Relaxed structures: F-43m CdTe(110) on I-42d CuInSe2(110)

3 cells of CdTe(110) on 2 of CuInSe2(110), with [1-1-2] along [1-10]; the film is strained by +2.7% and +2.4% in the plane and −2.1% along its normal. The learned potential PET-MAD placed the film on the substrate, for up to three pairs of terminations. DFT then relaxed up to 6 Å on each side of the interface, with the rest of the substrate held and the rest of the film rigid, and the same atoms of each slab alone.

The interface (30 Cd, 22 Cu, 22 In, 44 Se and 30 Te atoms), relaxed in r2SCAN+rVV10:
148
Lattice="4.7131 6.689 0 -9.4933 6.689 0 0 0 57.6" pbc="T T F"
Se -6.941 7.616 6.951
Se 0.162 7.616 6.951
Se -2.388 4.078 7.118
Se -4.778 10.767 7.118
In -9.012 6.515 7.822
In -1.908 6.515 7.822
Cu -6.826 9.763 7.839
Cu 0.277 9.763 7.839
Cu -6.184 6.815 9.06
Cu 0.919 6.815 9.06
Se -5.91 4.343 9.163
Se 1.193 4.343 9.163
In -1.187 3.265 9.265
In -3.577 9.954 9.265
Se -3.761 7.378 9.395
Se 3.342 7.378 9.395
Se -7.209 7.451 11.164
Se -0.106 7.451 11.164
In -4.744 3.377 11.287
In 2.359 3.377 11.287
Cu -2.399 6.683 11.271
Cu 4.705 6.683 11.271
Se -2.302 4.273 11.421
Se -4.692 10.962 11.421
Se -1.115 0.937 13.212
Se -3.506 7.626 13.212
Cu -1.195 3.345 13.335
In -5.942 6.689 13.335
In 1.161 6.689 13.335
Cu -3.585 10.034 13.335
Se 1.099 4.08 13.459
Se -1.291 10.769 13.459
Se -2.453 4.08 15.258
Se -4.843 10.769 15.258
In 0 0 15.381
Cu -4.747 3.344 15.381
Cu 2.357 3.344 15.381
In -2.39 6.689 15.381
Se -7.057 7.626 15.505
Se 0.046 7.626 15.505
Se -5.862 4.282 17.303
Se 1.241 4.282 17.303
In -1.195 3.345 17.427
Cu -5.942 6.689 17.427
Cu 1.161 6.689 17.427
In -3.585 10.034 17.427
Se -3.648 7.424 17.55
Se 3.455 7.424 17.55
Se -7.199 7.424 19.349
Se -0.096 7.424 19.349
Cu 0 0 19.472
In -4.747 3.344 19.472
In 2.357 3.344 19.472
Cu -2.39 6.689 19.472
Se -2.31 4.282 19.596
Se -4.701 10.971 19.596
Se -1.115 0.937 21.395
Se -3.506 7.626 21.395
Cu -1.195 3.345 21.518
In -5.942 6.689 21.518
In 1.161 6.689 21.518
Cu -3.585 10.034 21.518
Se 1.099 4.08 21.642
Se -1.291 10.769 21.642
Se -4.965 10.799 23.314
Se -2.425 4.038 23.393
In -2.39 6.631 23.547
Cu 0.008 10.002 23.534
In 4.681 6.695 23.57
Cu 2.252 3.354 23.659
Se -7.098 7.633 23.712
Se 0.049 7.598 23.736
In -3.505 9.988 25.271
Se -5.861 4.339 25.391
In -1.177 3.314 25.578
Se -3.791 7.436 25.612
Se 1.262 4.304 25.651
Cu -6.222 6.715 25.797
Cu 1.088 6.71 25.761
Se 3.467 7.4 25.788
Cu -8.872 6.574 27.038
Cu -2.099 6.62 27.011
Se -2.528 4.345 27.48
Se -4.371 10.91 27.494
In -0.195 10.034 27.609
Se -0.064 7.449 27.767
In -6.868 10.17 27.776
Se -6.959 7.565 27.935
Cd -8.488 6.085 29.817
Te -5.995 4.474 30.068
Cd 0.628 6.549 30.237
Te 3.012 4.893 30.272
Te -1.168 4.457 30.484
Cd -3.568 5.727 30.806
Te -8.442 7.73 32.272
Te -3.854 8.022 32.407
Cd -1.435 9.544 32.44
Cd -6.306 9.612 32.37
Te 0.984 8.079 32.544
Cd -1.196 2.727 32.609
Te -6.165 4.612 34.687
Te -1.43 4.612 34.687
Cd -8.534 6.229 34.688
Cd -3.799 6.229 34.688
Cd 0.937 6.229 34.688
Te -6.187 11.301 34.687
Cd -1.42 2.884 36.947
Te -8.544 7.956 36.946
Te -3.809 7.956 36.946
Te 0.927 7.956 36.946
Cd -6.178 9.573 36.947
Cd -1.442 9.573 36.947
Te -6.165 4.612 39.204
Te -1.43 4.612 39.204
Cd -8.534 6.229 39.205
Cd -3.799 6.229 39.205
Cd 0.937 6.229 39.205
Te -6.187 11.301 39.204
Cd -1.42 2.884 41.464
Te -8.544 7.956 41.463
Te -3.809 7.956 41.463
Te 0.927 7.956 41.463
Cd -6.178 9.573 41.464
Cd -1.442 9.573 41.464
Te -6.165 4.612 43.721
Te -1.43 4.612 43.721
Cd -8.534 6.229 43.722
Cd -3.799 6.229 43.722
Cd 0.937 6.229 43.722
Te -6.187 11.301 43.721
Cd -1.42 2.884 45.981
Te -8.544 7.956 45.98
Te -3.809 7.956 45.98
Te 0.927 7.956 45.98
Cd -6.178 9.573 45.981
Cd -1.442 9.573 45.981
Te -6.165 4.646 48.214
Te -1.43 4.646 48.214
Te -6.188 11.335 48.214
Cd -8.535 6.263 48.304
Cd -3.799 6.263 48.304
Cd 0.936 6.263 48.304
Cd -1.408 2.399 49.871
Cd -6.166 9.088 49.871
Cd -1.431 9.088 49.871
Te -8.536 7.826 50.643
Te -3.8 7.826 50.643
Te 0.936 7.826 50.643

The strained slab of F-43m CdTe(110) alone (30 Cd and 30 Te atoms), relaxed in r2SCAN+rVV10:
60
Lattice="4.7131 6.689 0 -9.4933 6.689 0 0 0 34.56" pbc="T T F"
Te -6.152 4.474 6.971
Te -1.418 4.474 6.971
Te -6.176 11.165 6.972
Cd -3.784 5.741 7.741
Cd 0.95 5.742 7.741
Cd -3.807 12.429 7.74
Cd -1.411 2.915 9.311
Cd -6.169 9.604 9.31
Cd -1.433 9.603 9.311
Te -8.537 7.987 9.4
Te -3.801 7.987 9.401
Te 0.935 7.987 9.401
Te -6.158 4.606 11.634
Te -1.423 4.606 11.634
Cd -8.527 6.224 11.635
Cd -3.792 6.224 11.635
Cd 0.944 6.224 11.635
Te -6.18 11.296 11.634
Cd -1.413 2.879 13.893
Te -8.537 7.951 13.892
Te -3.801 7.951 13.892
Te 0.934 7.951 13.892
Cd -6.17 9.568 13.893
Cd -1.435 9.568 13.893
Te -6.158 4.606 16.151
Te -1.423 4.606 16.151
Cd -8.527 6.224 16.152
Cd -3.792 6.224 16.152
Cd 0.944 6.224 16.152
Te -6.18 11.296 16.151
Cd -1.413 2.879 18.41
Te -8.537 7.951 18.409
Te -3.801 7.951 18.409
Te 0.934 7.951 18.409
Cd -6.17 9.568 18.41
Cd -1.435 9.568 18.41
Te -6.158 4.606 20.668
Te -1.423 4.606 20.668
Cd -8.527 6.224 20.669
Cd -3.792 6.224 20.669
Cd 0.944 6.224 20.669
Te -6.18 11.296 20.668
Cd -1.413 2.879 22.927
Te -8.537 7.951 22.926
Te -3.801 7.951 22.926
Te 0.934 7.951 22.926
Cd -6.17 9.568 22.927
Cd -1.435 9.568 22.927
Te -6.158 4.641 25.161
Te -1.423 4.641 25.161
Te -6.18 11.33 25.161
Cd -8.528 6.258 25.25
Cd -3.792 6.258 25.25
Cd 0.943 6.258 25.25
Cd -1.401 2.394 26.817
Cd -6.159 9.083 26.817
Cd -1.424 9.083 26.817
Te -8.528 7.821 27.589
Te -3.793 7.821 27.589
Te 0.943 7.821 27.589
